Relaxed crystal structures

ScHfSi2 (P21/m), relaxed in r2SCAN:
{"group": "P2_1/m", "cell": {"a": 7.12, "b": 3.691, "c": 5.293, "beta": 89.04}, "sites": [["Hf", "2e", 0.1765, 0.25, 0.1174], ["Sc", "2e", 0.6791, 0.25, 0.3741], ["Si", "2e", 0.0412, 0.25, 0.6374], ["Si", "2e", 0.542, 0.25, 0.8605]]}
